Relaxed point defects in OsSbP (P21/c)

Each is one defect in a periodic cell, named by the atoms that it adds and removes. Nearby atoms may have rearranged, and its site needn't be the most stable one. Unless it was free, the lattice is the bulk crystal's, which may come from another functional.

Os in place of one P atom (Os25P23Sb24, charge -1), relaxed in r2SCAN:
72
Lattice="-9.7044 0 5.3704 0.3539 6.3168 -10.7872 0.3539 -6.3168 -10.7872" pbc="T T T"
Os -3.514 -0.1 -17.577
Sb -0.989 -0.815 -17.145
P -0.964 2.256 -15.363
Sb -4.317 0.803 -15.251
Os -8.102 0.088 -14.828
Os -1.77 0.075 -14.804
Sb -2.657 -2.364 -14.458
P -6 -0.928 -14.299
P 0.336 -0.922 -14.302
P -9.001 0.902 -12.667
P -2.636 0.891 -12.692
Sb -6.059 2.358 -12.634
Sb 0.362 2.343 -12.53
Os -6.906 -0.097 -12.189
Os -0.51 -0.102 -12.172
Os -3.483 -3.233 -12.136
Os -3.468 3.063 -12.121
Sb -4.352 -0.8 -11.768
P -7.714 -2.272 -11.605
P -1.374 -2.263 -11.608
P -1.355 4.048 -11.612
P -4.356 -4.048 -10.003
P -4.324 2.254 -10.019
Sb -1.345 -5.512 -9.833
Sb -7.67 0.799 -9.845
Sb -1.329 0.794 -9.846
Os -8.576 -3.087 -9.54
Os -2.272 -3.073 -9.51
Os -8.54 3.237 -9.48
Os -2.207 3.228 -9.488
Os -5.137 0.094 -9.44
Sb -6.054 -2.35 -9.07
Sb -6.011 3.955 -9.09
Sb 0.257 -2.302 -9.022
P -3.048 -0.904 -8.926
P -3.025 5.395 -8.913
P -5.929 -5.41 -7.304
P -5.971 0.913 -7.308
Sb -2.965 -3.969 -7.148
Sb -2.997 2.358 -7.145
Sb -9.283 -3.939 -6.995
Os -3.855 -0.065 -6.791
Os -6.596 -3.222 -6.702
Os -6.801 3.081 -6.74
Os -0.476 3.067 -6.728
Os -0.463 -3.242 -6.648
Sb -7.644 -0.805 -6.372
Sb -7.676 5.523 -6.416
Sb -1.337 -0.796 -6.344
P -4.589 -2.253 -6.222
P -4.694 4.053 -6.221
Os -7.935 -3.992 -4.667
P -7.664 2.262 -4.618
P -1.314 2.252 -4.574
Sb -4.663 0.802 -4.453
Os -5.508 -3.059 -4.107
Os -8.49 0.11 -4.053
Os -5.557 3.233 -4.099
Os -2.123 0.089 -4.011
Sb -3.006 -2.347 -3.666
Sb -9.385 3.936 -3.686
P -6.36 -0.903 -3.531
P -0.012 -0.902 -3.503
P -9.345 0.905 -1.921
P -2.99 0.906 -1.902
Sb -6.362 2.356 -1.76
Os -7.234 -0.082 -1.415
Os -0.88 -0.099 -1.366
Sb -4.695 -0.81 -0.989
P -8.06 -2.257 -0.841
Sb -8.019 0.806 0.935
Os -5.477 0.075 1.344

Os in place of one P atom (Os25P23Sb24, charge -3), loosely relaxed in r2SCAN:
72
Lattice="-9.7044 0 5.3704 0.3539 6.3168 -10.7872 0.3539 -6.3168 -10.7872" pbc="T T T"
Os -3.516 -0.097 -17.587
Sb -0.991 -0.813 -17.132
Sb -4.294 0.806 -15.253
P -0.959 2.262 -15.343
Os -1.752 0.072 -14.782
Os -7.955 0.154 -14.578
Sb -2.642 -2.369 -14.453
P 0.351 -0.929 -14.288
P -5.924 -0.933 -14.24
P -2.628 0.89 -12.68
P -8.978 0.892 -12.574
Sb -6.06 2.332 -12.648
Sb 0.364 2.348 -12.53
Os -0.499 -0.103 -12.168
Os -3.484 -3.246 -12.137
Os -6.847 -0.111 -12.079
Os -3.474 3.057 -12.117
Sb -4.323 -0.807 -11.744
P -1.363 4.066 -11.663
P -7.692 -2.277 -11.57
P -1.358 -2.278 -11.62
P -4.325 -4.066 -9.999
P -4.314 2.264 -10.004
Sb -1.164 -5.53 -9.926
Sb -7.649 0.803 -9.799
Sb -1.313 0.809 -9.849
Os -8.561 -3.1 -9.523
Os -2.242 -3.082 -9.531
Os -8.521 3.242 -9.481
Os -2.165 3.257 -9.505
Os -5.116 0.093 -9.417
Sb -6.029 -2.36 -9.069
Sb -6.008 3.967 -9.058
Sb 0.262 -2.309 -9.01
P -3.023 -0.916 -8.93
P -2.968 5.444 -8.938
P -5.969 -5.447 -7.269
P -5.975 0.924 -7.294
Sb -2.949 -3.981 -7.174
Sb -2.99 2.366 -7.166
Sb -9.29 -3.991 -6.995
Os -3.852 -0.065 -6.807
Os -6.611 -3.226 -6.721
Os -6.822 3.097 -6.707
Os -0.468 3.078 -6.721
Os -0.46 -3.252 -6.62
Sb -7.65 -0.813 -6.365
Sb -1.335 -0.804 -6.363
Sb -7.814 5.556 -6.299
P -4.594 -2.27 -6.236
P -4.703 4.062 -6.229
Os -7.912 -4.006 -4.642
P -1.312 2.246 -4.593
P -7.66 2.272 -4.598
Sb -4.669 0.798 -4.467
Os -5.475 -3.063 -4.119
Os -2.164 0.1 -4.097
Os -5.537 3.233 -4.092
Os -8.493 0.113 -4.045
Sb -3.01 -2.339 -3.664
Sb -9.35 3.983 -3.661
P -0.011 -0.901 -3.557
P -6.361 -0.911 -3.543
P -9.344 0.909 -1.918
P -3.04 0.893 -1.937
Sb -6.353 2.347 -1.757
Os -0.987 -0.133 -1.578
Os -7.237 -0.092 -1.424
Sb -4.707 -0.815 -0.992
P -8.052 -2.272 -0.843
Sb -8.006 0.795 0.936
Os -5.464 0.072 1.351

Os in place of one P atom (Os25P23Sb24, charge +2, atomic moments summing to 0.9 μB), loosely relaxed in r2SCAN:
72
Lattice="-9.7044 0 5.3704 0.3539 6.3168 -10.7872 0.3539 -6.3168 -10.7872" pbc="T T T"
Os -3.524 -0.098 -17.573
Sb -0.991 -0.814 -17.146
P -0.953 2.25 -15.373
Sb -4.303 0.788 -15.243
Os -8.07 0.146 -14.85
Os -1.763 0.08 -14.808
Sb -2.648 -2.359 -14.46
P -5.999 -0.932 -14.283
P 0.331 -0.923 -14.276
P -9.005 0.899 -12.663
P -2.632 0.903 -12.694
Sb -6.047 2.352 -12.566
Sb 0.353 2.349 -12.526
Sb 0.356 -3.957 -12.42
Os -6.911 -0.094 -12.188
Os -0.522 -0.095 -12.159
Os -3.46 -3.234 -12.132
Os -3.474 3.072 -12.138
Sb -4.341 -0.791 -11.779
P -7.716 -2.265 -11.609
P -1.387 -2.238 -11.59
P -1.362 4.05 -11.608
P -4.321 -4.067 -10.014
P -4.31 2.256 -10.012
Sb -1.349 -5.517 -9.834
Sb -7.672 0.79 -9.834
Sb -1.325 0.804 -9.833
Os -8.549 -3.091 -9.453
Os -2.247 -3.074 -9.487
Os -8.546 3.233 -9.487
Os -2.205 3.233 -9.484
Os -5.127 0.085 -9.446
Sb -5.997 -2.341 -9.108
Sb -6.006 3.952 -9.09
Sb 0.259 -2.302 -9.027
P -3.031 -0.901 -8.917
P -3.023 5.39 -8.904
P -5.934 -5.422 -7.337
P -5.974 0.905 -7.314
Sb -2.984 -3.977 -7.141
Sb -2.995 2.351 -7.143
Os -6.73 -3.261 -6.76
Os -3.875 -0.079 -6.794
Os -0.474 -3.237 -6.685
Os -6.802 3.075 -6.739
Os -0.457 3.079 -6.712
Sb -7.671 -0.787 -6.388
Sb -1.341 -0.79 -6.353
Sb -7.689 5.496 -6.42
P -4.642 -2.261 -6.25
P -4.69 4.045 -6.222
Os -7.802 -3.991 -4.642
P -7.658 2.267 -4.618
P -1.296 2.251 -4.58
Sb -4.658 0.805 -4.455
Os -5.563 -3.072 -4.116
Os -8.479 0.112 -4.051
Os -5.552 3.235 -4.093
Os -2.115 0.092 -4.017
Sb -3.005 -2.353 -3.684
Sb -9.384 3.943 -3.685
P -6.36 -0.87 -3.516
P -0.012 -0.908 -3.505
P -9.344 0.912 -1.914
P -2.998 0.901 -1.911
Sb -6.356 2.354 -1.753
Os -7.249 -0.085 -1.402
Os -0.893 -0.098 -1.371
Sb -4.696 -0.806 -0.992
P -8.077 -2.248 -0.832
Sb -8.02 0.795 0.946
Os -5.468 0.074 1.345

Os in place of one P atom (Os25P23Sb24, charge -2, atomic moments summing to 0.9 μB), loosely relaxed in r2SCAN:
72
Lattice="-9.7044 0 5.3704 0.3539 6.3168 -10.7872 0.3539 -6.3168 -10.7872" pbc="T T T"
Os -3.52 -0.095 -17.58
Sb -0.993 -0.816 -17.135
P -0.953 2.258 -15.348
Sb -4.29 0.805 -15.249
Os -1.754 0.072 -14.79
Os -7.944 0.183 -14.585
Sb -2.641 -2.369 -14.454
P 0.348 -0.927 -14.278
P -5.923 -0.931 -14.234
P -2.629 0.895 -12.683
P -8.98 0.886 -12.575
Sb -6.059 2.331 -12.621
Sb 0.36 2.349 -12.527
Sb 0.385 -3.992 -12.378
Os -0.511 -0.098 -12.161
Os -3.479 -3.245 -12.136
Os -6.85 -0.112 -12.076
Os -3.478 3.061 -12.122
Sb -4.317 -0.802 -11.753
P -1.367 4.064 -11.66
P -7.696 -2.276 -11.569
P -1.365 -2.27 -11.609
P -4.307 -4.076 -10.004
P -4.306 2.266 -10
Sb -1.167 -5.538 -9.92
Sb -7.649 0.799 -9.793
Sb -1.311 0.81 -9.841
Os -8.546 -3.102 -9.481
Os -2.229 -3.087 -9.518
Os -8.524 3.24 -9.481
Os -2.164 3.256 -9.497
Os -5.107 0.092 -9.424
Sb -5.999 -2.348 -9.099
Sb -6.006 3.964 -9.056
Sb 0.275 -2.328 -9.018
P -3.015 -0.917 -8.925
P -2.971 5.441 -8.936
P -5.978 -5.454 -7.288
P -5.978 0.922 -7.297
Sb -2.965 -3.978 -7.166
Sb -2.992 2.366 -7.161
Os -6.677 -3.235 -6.785
Os -3.862 -0.069 -6.807
Os -6.824 3.093 -6.704
Os -0.46 3.08 -6.717
Os -0.465 -3.25 -6.637
Sb -7.661 -0.807 -6.379
Sb -1.337 -0.803 -6.367
Sb -7.82 5.547 -6.302
P -4.636 -2.273 -6.247
P -4.706 4.062 -6.225
Os -7.833 -4 -4.629
P -1.303 2.248 -4.594
P -7.66 2.269 -4.597
Sb -4.663 0.804 -4.465
Os -5.477 -3.058 -4.111
Os -2.155 0.102 -4.099
Os -5.539 3.234 -4.088
Os -8.483 0.102 -4.048
Sb -3.005 -2.341 -3.671
Sb -9.348 3.988 -3.662
P -0.012 -0.905 -3.554
P -6.357 -0.893 -3.536
P -9.344 0.908 -1.919
P -3.04 0.894 -1.941
Sb -6.353 2.348 -1.752
Os -0.989 -0.133 -1.575
Os -7.244 -0.092 -1.414
Sb -4.706 -0.812 -0.997
P -8.061 -2.268 -0.838
Sb -8.011 0.789 0.944
Os -5.462 0.068 1.346

Sb in place of one Os atom (Os23P24Sb25, charge +1), loosely relaxed in r2SCAN:
72
Lattice="-9.7044 0 5.3704 0.3539 6.3168 -10.7872 0.3539 -6.3168 -10.7872" pbc="T T T"
Os -3.584 -0.101 -17.688
Sb -1.093 -0.84 -17.085
Sb -4.228 0.817 -15.291
P -0.964 2.272 -15.291
Sb -8.053 0.145 -14.688
Os -1.733 0.088 -14.684
Sb -2.617 -2.358 -14.43
P 0.368 -0.89 -14.307
P -5.591 -0.965 -14.1
Sb 0.324 -3.991 -12.582
P -2.64 0.887 -12.644
Sb -6.013 2.341 -12.576
Sb 0.36 2.342 -12.542
Os -6.982 -0.09 -12.383
P -9.088 0.914 -12.212
Os -3.473 -3.261 -12.112
Os -0.503 -0.093 -12.145
Os -3.496 3.053 -12.109
P -7.721 -2.265 -11.686
Sb -4.352 -0.8 -11.736
P -1.368 4.065 -11.659
P -1.343 -2.267 -11.62
P -4.33 -4.063 -10.005
P -4.306 2.241 -9.965
Sb -1.392 -5.542 -9.95
Sb -7.614 0.809 -9.87
Sb -1.325 0.783 -9.845
Os -8.525 -3.064 -9.524
Os -2.183 -3.094 -9.491
Os -2.2 3.25 -9.499
Os -8.522 3.26 -9.493
Os -5.076 0.098 -9.323
Sb -6.01 -2.329 -9.082
Sb -6.005 3.961 -9.076
Sb 0.264 -2.29 -8.995
P -3.006 -0.92 -8.904
P -3.037 5.404 -8.937
P -6.013 -5.429 -7.312
P -5.976 0.901 -7.286
Sb -3.009 -3.988 -7.169
Sb -3.004 2.348 -7.153
Os -3.862 -0.096 -6.776
Os -6.822 -3.252 -6.742
Os -6.817 3.075 -6.701
Os -0.475 3.086 -6.72
Os -0.496 -3.238 -6.648
Sb -7.792 5.497 -6.479
Sb -7.691 -0.792 -6.403
Sb -1.348 -0.788 -6.365
P -4.705 4.06 -6.26
P -4.673 -2.259 -6.237
P -7.644 -3.736 -4.652
P -7.591 2.195 -4.617
P -1.309 2.25 -4.607
Sb -4.65 0.784 -4.458
Os -5.523 -3.071 -4.118
Os -2.145 0.091 -4.071
Os -5.497 3.225 -4.107
Os -8.471 0.079 -4.037
Sb -9.381 3.738 -3.725
Sb -3.006 -2.334 -3.643
P -0.014 -0.894 -3.568
P -6.353 -0.894 -3.527
P -9.345 0.895 -1.911
P -3.049 0.897 -1.936
Sb -6.347 2.34 -1.771
Os -0.969 -0.103 -1.535
Os -7.242 -0.089 -1.422
Sb -4.72 -0.816 -0.999
P -8.056 -2.257 -0.842
Sb -8.014 0.811 0.91
Os -5.499 0.083 1.317

Sb in place of one Os atom (Os23P24Sb25, charge +3), loosely relaxed in r2SCAN:
72
Lattice="-9.7044 0 5.3704 0.3539 6.3168 -10.7872 0.3539 -6.3168 -10.7872" pbc="T T T"
Os -3.531 -0.087 -17.589
Sb -1.042 -0.847 -17.107
Sb -4.266 0.824 -15.251
P -0.97 2.28 -15.315
Os -1.769 0.085 -14.764
Sb -8.053 0.125 -14.633
Sb -2.619 -2.371 -14.445
P 0.341 -0.9 -14.312
P -5.61 -0.977 -14.102
P -2.629 0.904 -12.681
Sb 0.317 -3.986 -12.577
Sb 0.351 2.348 -12.536
Sb -6.009 2.353 -12.55
Os -6.953 -0.087 -12.322
Os -0.517 -0.084 -12.159
P -9.077 0.939 -12.236
Os -3.454 -3.263 -12.121
Os -3.482 3.066 -12.125
Sb -4.316 -0.803 -11.777
P -7.708 -2.266 -11.665
P -1.371 4.073 -11.661
P -1.342 -2.264 -11.616
P -4.32 -4.06 -9.997
P -4.309 2.241 -9.995
Sb -1.413 -5.531 -9.947
Sb -7.663 0.81 -9.855
Sb -1.342 0.777 -9.851
Os -8.538 -3.075 -9.513
Os -2.189 -3.088 -9.481
Os -8.536 3.257 -9.482
Os -2.203 3.251 -9.487
Os -5.109 0.087 -9.401
Sb -6.018 -2.337 -9.098
Sb -5.997 3.956 -9.08
Sb 0.263 -2.29 -9.005
P -3.033 -0.923 -8.907
P -3.035 5.403 -8.908
P -5.978 -5.425 -7.307
P -5.977 0.899 -7.315
Sb -3.009 2.348 -7.152
Sb -2.997 -3.971 -7.148
Os -3.884 -0.093 -6.801
Os -6.82 -3.249 -6.744
Os -0.482 -3.212 -6.663
Os -6.809 3.081 -6.712
Os -0.465 3.082 -6.724
Sb -7.786 5.484 -6.498
Sb -7.697 -0.789 -6.411
Sb -1.353 -0.78 -6.373
P -4.685 -2.258 -6.24
P -4.693 4.054 -6.23
P -7.646 -3.744 -4.671
P -7.564 2.187 -4.639
P -1.308 2.239 -4.614
Sb -4.65 0.775 -4.459
Os -5.542 -3.074 -4.1
Os -2.139 0.087 -4.069
Os -5.503 3.202 -4.102
Os -8.468 0.099 -4.043
Sb -3.012 -2.333 -3.663
Sb -9.393 3.694 -3.731
P -0.023 -0.897 -3.562
P -6.36 -0.892 -3.521
P -9.34 0.896 -1.907
P -3.037 0.896 -1.935
Sb -6.338 2.341 -1.755
Os -0.954 -0.101 -1.507
Os -7.241 -0.085 -1.41
Sb -4.714 -0.811 -0.995
P -8.053 -2.249 -0.829
Sb -8.02 0.805 0.921
Os -5.479 0.08 1.355

Sb in place of one Os atom (Os23P24Sb25, charge -1), loosely relaxed in r2SCAN:
72
Lattice="-9.7044 0 5.3704 0.3539 6.3168 -10.7872 0.3539 -6.3168 -10.7872" pbc="T T T"
Os -3.582 -0.09 -17.751
Sb -1.123 -0.816 -17.053
Sb -4.179 0.817 -15.329
P -0.95 2.275 -15.217
Sb -8.082 0.168 -14.683
Os -1.709 0.103 -14.625
Sb -2.615 -2.342 -14.44
P 0.388 -0.878 -14.302
P -5.607 -0.947 -14.147
Sb 0.322 -3.987 -12.597
P -2.645 0.872 -12.616
Sb -6.006 2.34 -12.574
Sb 0.366 2.335 -12.517
Os -6.985 -0.082 -12.391
Os -3.524 -3.267 -12.189
P -9.081 0.918 -12.153
Os -0.481 -0.103 -12.13
Os -3.495 3.046 -12.091
P -7.727 -2.255 -11.696
P -1.343 -2.271 -11.662
Sb -4.389 -0.809 -11.744
P -1.365 4.066 -11.659
Sb -1.415 -5.512 -9.986
P -4.376 -4.054 -10.039
P -4.306 2.237 -9.958
Sb -7.582 0.813 -9.849
Sb -1.328 0.775 -9.843
Os -2.284 -3.081 -9.691
Os -8.533 -3.057 -9.541
Os -2.196 3.257 -9.506
Os -8.468 3.265 -9.414
Os -5.076 0.095 -9.302
Sb -6.026 -2.327 -9.084
Sb -5.986 3.963 -9.065
P -3.015 -0.945 -8.952
P -3.036 5.415 -8.969
Sb 0.139 -2.341 -8.915
P -6.001 -5.419 -7.32
P -5.965 0.888 -7.267
Sb -2.869 -3.965 -7.243
Sb -3.002 2.341 -7.164
Os -3.833 -0.118 -6.78
Os -6.823 -3.255 -6.735
Os -6.812 3.066 -6.687
Os -0.491 3.096 -6.72
Sb -7.79 5.491 -6.479
Os -0.398 -3.255 -6.448
Sb -7.69 -0.803 -6.373
P -4.632 -2.304 -6.268
Sb -1.326 -0.82 -6.34
P -4.696 4.075 -6.271
P -7.673 -3.685 -4.64
P -7.601 2.183 -4.614
P -1.322 2.251 -4.615
Sb -4.654 0.781 -4.48
Os -5.522 -3.08 -4.127
Os -2.152 0.087 -4.064
Os -5.492 3.23 -4.127
Os -8.491 0.064 -4.01
Sb -9.389 3.738 -3.723
Sb -3.013 -2.338 -3.633
P -6.36 -0.904 -3.533
P -0.006 -0.895 -3.549
P -3.06 0.902 -1.962
P -9.358 0.893 -1.897
Sb -6.365 2.343 -1.79
Os -0.963 -0.095 -1.533
Os -7.238 -0.088 -1.427
Sb -4.723 -0.816 -1.004
P -8.011 -2.258 -0.805
Sb -8.024 0.814 0.904
Os -5.522 0.088 1.303

Sb in place of one Os atom (Os23P24Sb25, charge -3), loosely relaxed in r2SCAN:
72
Lattice="-9.7044 0 5.3704 0.3539 6.3168 -10.7872 0.3539 -6.3168 -10.7872" pbc="T T T"
Os -3.575 -0.101 -17.8
Sb -1.127 -0.841 -17.023
Sb -4.148 0.812 -15.362
P -0.954 2.259 -15.23
Sb -8.128 0.083 -14.645
Os -1.689 0.092 -14.6
Sb -2.61 -2.341 -14.428
P 0.407 -0.887 -14.264
P -5.6 -0.935 -14.17
Sb 0.331 -3.988 -12.565
P -2.66 0.872 -12.645
Sb -6.028 2.338 -12.595
Sb 0.373 2.336 -12.516
Os -6.963 -0.089 -12.384
Os -3.515 -3.267 -12.175
Os -3.549 3.037 -12.193
Os -0.463 -0.1 -12.117
P -9.081 0.903 -12.149
Sb -4.385 -0.811 -11.744
P -1.37 4.055 -11.72
P -7.669 -2.258 -11.648
P -1.328 -2.267 -11.644
Sb -1.419 -5.513 -10.002
P -4.372 -4.057 -10.043
P -4.37 2.245 -10.006
Sb -1.363 0.8 -9.869
Sb -7.591 0.807 -9.847
Os -2.277 -3.08 -9.681
Os -2.316 3.27 -9.732
Os -8.476 -3.055 -9.437
Os -8.483 3.262 -9.427
Os -5.087 0.094 -9.31
Sb -6.002 -2.328 -9.065
Sb -6.004 3.965 -9.076
P -3.019 -0.942 -8.961
Sb 0.128 3.704 -8.958
P -3.043 5.399 -9.03
Sb 0.151 -2.331 -8.92
P -5.997 -5.423 -7.313
P -5.945 0.902 -7.262
Sb -2.851 2.38 -7.253
Sb -2.874 -3.972 -7.246
Os -3.808 -0.106 -6.805
Os -6.816 -3.252 -6.721
Os -6.809 3.077 -6.684
Os -0.406 -3.256 -6.461
Os -0.383 3.068 -6.487
Sb -7.784 5.492 -6.465
P -4.621 -2.286 -6.266
Sb -7.682 -0.791 -6.342
Sb -1.32 -0.813 -6.331
P -4.653 4.043 -6.312
P -7.677 -3.726 -4.63
P -7.666 2.265 -4.586
Sb -4.65 0.802 -4.51
P -1.322 2.248 -4.543
Os -5.53 -3.073 -4.139
Os -2.167 0.088 -4.054
Os -5.487 3.242 -4.14
Os -8.527 0.102 -3.987
Sb -3.014 -2.343 -3.665
P -0.008 -0.894 -3.556
P -6.372 -0.885 -3.547
P -3.059 0.894 -1.954
P -9.341 0.916 -1.83
Sb -6.348 2.345 -1.796
Os -0.951 -0.101 -1.547
Os -7.224 -0.085 -1.424
Sb -4.731 -0.825 -1.024
P -8.017 -2.258 -0.812
Sb -8.013 0.818 0.923
Os -5.534 0.085 1.28

Sb in place of one Os atom (Os23P24Sb25, charge +2, atomic moments summing to 0.7 μB), loosely relaxed in r2SCAN:
72
Lattice="-9.7044 0 5.3704 0.3539 6.3168 -10.7872 0.3539 -6.3168 -10.7872" pbc="T T T"
Os -3.534 -0.088 -17.584
Sb -1.044 -0.853 -17.107
P -0.97 2.278 -15.317
Sb -4.27 0.831 -15.249
Os -1.771 0.082 -14.762
Sb -8.049 0.139 -14.669
Sb -2.625 -2.373 -14.444
P 0.344 -0.896 -14.309
P -5.608 -0.981 -14.095
P -2.63 0.897 -12.673
Sb 0.329 -3.993 -12.573
Sb -6.008 2.354 -12.559
Sb 0.357 2.344 -12.539
Os -6.966 -0.085 -12.354
Os -0.516 -0.09 -12.159
P -9.073 0.935 -12.238
Os -3.461 -3.267 -12.12
Os -3.483 3.06 -12.124
Sb -4.328 -0.806 -11.769
P -7.718 -2.267 -11.676
P -1.367 4.066 -11.657
P -1.342 -2.272 -11.621
Sb -1.398 -5.539 -9.951
P -4.324 -4.063 -9.997
P -4.311 2.242 -9.988
Sb -7.651 0.809 -9.867
Sb -1.33 0.779 -9.845
Os -8.538 -3.071 -9.516
Os -2.189 -3.093 -9.486
Os -2.206 3.238 -9.484
Os -8.538 3.256 -9.489
Os -5.1 0.09 -9.381
Sb -6.017 -2.336 -9.091
Sb -6.001 3.954 -9.076
Sb 0.27 -2.293 -9.011
P -3.025 -0.924 -8.913
P -3.03 5.399 -8.906
P -5.989 -5.423 -7.297
P -5.98 0.904 -7.309
Sb -2.999 -3.971 -7.153
Sb -3.011 2.347 -7.149
Os -3.879 -0.093 -6.797
Os -6.819 -3.239 -6.744
Os -0.485 -3.221 -6.663
Os -6.809 3.081 -6.704
Os -0.468 3.076 -6.728
Sb -7.783 5.497 -6.489
Sb -7.692 -0.788 -6.4
Sb -1.351 -0.782 -6.378
P -4.68 -2.255 -6.24
P -4.697 4.054 -6.231
P -7.642 -3.749 -4.652
P -7.597 2.197 -4.622
P -1.309 2.242 -4.613
Sb -4.655 0.777 -4.462
Os -5.528 -3.059 -4.101
Os -2.144 0.088 -4.078
Os -5.506 3.206 -4.098
Os -8.468 0.085 -4.037
Sb -3.006 -2.334 -3.658
Sb -9.385 3.748 -3.73
P -0.02 -0.897 -3.566
P -6.358 -0.888 -3.52
P -9.337 0.896 -1.911
P -3.043 0.892 -1.938
Sb -6.345 2.341 -1.759
Os -0.965 -0.108 -1.531
Os -7.237 -0.086 -1.405
Sb -4.713 -0.815 -0.987
P -8.054 -2.251 -0.832
Sb -8.014 0.809 0.926
Os -5.478 0.078 1.357

Sb in place of one Os atom (Os23P24Sb25, charge -2, atomic moments summing to 0.8 μB), loosely relaxed in r2SCAN:
72
Lattice="-9.7044 0 5.3704 0.3539 6.3168 -10.7872 0.3539 -6.3168 -10.7872" pbc="T T T"
Os -3.585 -0.093 -17.76
Sb -1.13 -0.819 -17.046
Sb -4.165 0.819 -15.337
P -0.952 2.273 -15.213
Sb -8.08 0.178 -14.694
Os -1.699 0.103 -14.61
Sb -2.616 -2.34 -14.438
P 0.391 -0.882 -14.301
P -5.607 -0.939 -14.162
Sb 0.338 -3.986 -12.595
P -2.646 0.871 -12.609
Sb -6.001 2.339 -12.576
Sb 0.369 2.333 -12.51
Os -6.985 -0.083 -12.4
Os -3.529 -3.267 -12.19
P -9.082 0.911 -12.156
Os -0.476 -0.105 -12.127
Os -3.495 3.047 -12.089
P -7.733 -2.257 -11.703
P -1.341 -2.274 -11.663
Sb -4.396 -0.809 -11.743
P -1.362 4.064 -11.659
Sb -1.408 -5.507 -9.989
P -4.379 -4.052 -10.038
P -4.313 2.243 -9.958
Sb -7.582 0.81 -9.852
Sb -1.324 0.773 -9.84
Os -2.292 -3.071 -9.693
Os -8.536 -3.058 -9.551
Os -2.193 3.245 -9.511
Os -8.468 3.263 -9.407
Os -5.081 0.095 -9.302
Sb -6.03 -2.328 -9.083
Sb -5.99 3.968 -9.062
P -3.019 -0.943 -8.955
P -3.029 5.41 -8.975
Sb 0.148 -2.353 -8.915
P -6.008 -5.42 -7.315
P -5.968 0.888 -7.263
Sb -2.863 -3.961 -7.247
Sb -3.003 2.339 -7.166
Os -3.835 -0.117 -6.778
Os -6.824 -3.246 -6.731
Os -6.813 3.067 -6.683
Os -0.496 3.085 -6.715
Sb -7.788 5.497 -6.472
Os -0.389 -3.263 -6.438
Sb -7.688 -0.807 -6.365
P -4.629 -2.306 -6.267
Sb -1.327 -0.825 -6.342
P -4.696 4.075 -6.279
P -7.665 -3.71 -4.624
P -7.623 2.191 -4.607
P -1.324 2.251 -4.613
Sb -4.658 0.785 -4.48
Os -5.513 -3.073 -4.125
Os -2.157 0.088 -4.069
Os -5.492 3.236 -4.129
Os -8.495 0.062 -4.01
Sb -9.389 3.772 -3.713
Sb -3.013 -2.337 -3.633
P -6.363 -0.904 -3.538
P -0.007 -0.895 -3.549
P -3.06 0.903 -1.961
P -9.359 0.89 -1.899
Sb -6.369 2.343 -1.795
Os -0.966 -0.097 -1.545
Os -7.237 -0.091 -1.428
Sb -4.721 -0.816 -1.003
P -8.008 -2.264 -0.805
Sb -8.023 0.813 0.903
Os -5.52 0.088 1.298

Sb in place of one Os atom (Os23P24Sb25, charge -4, atomic moments summing to 0.8 μB), loosely relaxed in r2SCAN:
72
Lattice="-9.7044 0 5.3704 0.3539 6.3168 -10.7872 0.3539 -6.3168 -10.7872" pbc="T T T"
Os -3.578 -0.109 -17.804
Sb -1.131 -0.845 -17.017
Sb -4.138 0.813 -15.368
P -0.956 2.262 -15.226
Sb -8.132 0.076 -14.657
Os -1.682 0.095 -14.591
Sb -2.609 -2.338 -14.426
P 0.413 -0.885 -14.261
P -5.599 -0.928 -14.174
Sb 0.339 -3.985 -12.559
P -2.658 0.874 -12.64
Sb -6.029 2.336 -12.603
Sb 0.375 2.34 -12.508
Os -6.973 -0.088 -12.389
Os -3.517 -3.268 -12.179
P -9.088 0.9 -12.157
Os -3.554 3.038 -12.197
Os -0.458 -0.097 -12.115
P -7.674 -2.262 -11.65
Sb -4.39 -0.81 -11.749
P -1.374 4.054 -11.717
P -1.326 -2.266 -11.643
Sb -1.413 -5.511 -9.999
P -4.374 -4.056 -10.043
P -4.374 2.248 -10.008
Sb -1.36 0.804 -9.866
Sb -7.588 0.808 -9.85
Os -2.288 -3.07 -9.687
Os -2.322 3.264 -9.732
Os -8.477 -3.053 -9.436
Os -8.48 3.262 -9.417
Os -5.09 0.094 -9.311
Sb -6.001 -2.331 -9.064
Sb -6.004 3.967 -9.072
P -3.019 -0.938 -8.965
Sb 0.123 3.737 -8.953
P -3.046 5.396 -9.034
Sb 0.158 -2.345 -8.917
P -6.003 -5.424 -7.312
Sb -2.866 -3.97 -7.253
P -5.944 0.902 -7.262
Sb -2.85 2.376 -7.258
Os -3.805 -0.107 -6.804
Os -6.818 -3.24 -6.723
Os -6.805 3.075 -6.683
Os -0.379 3.05 -6.492
Sb -7.78 5.495 -6.456
Os -0.394 -3.264 -6.446
P -4.62 -2.288 -6.269
Sb -7.678 -0.792 -6.337
Sb -1.318 -0.819 -6.331
P -4.65 4.039 -6.312
P -7.672 -3.756 -4.619
P -7.68 2.273 -4.574
Sb -4.653 0.803 -4.512
P -1.324 2.254 -4.544
Os -5.523 -3.066 -4.142
Os -2.17 0.093 -4.057
Os -5.487 3.245 -4.136
Os -8.53 0.099 -3.989
Sb -3.014 -2.34 -3.666
P -6.376 -0.887 -3.553
P -0.008 -0.892 -3.551
P -3.059 0.894 -1.955
P -9.341 0.913 -1.835
Sb -6.351 2.346 -1.798
Os -0.956 -0.101 -1.552
Os -7.223 -0.088 -1.425
Sb -4.73 -0.825 -1.025
P -8.013 -2.262 -0.812
Sb -8.015 0.82 0.921
Os -5.537 0.086 1.276
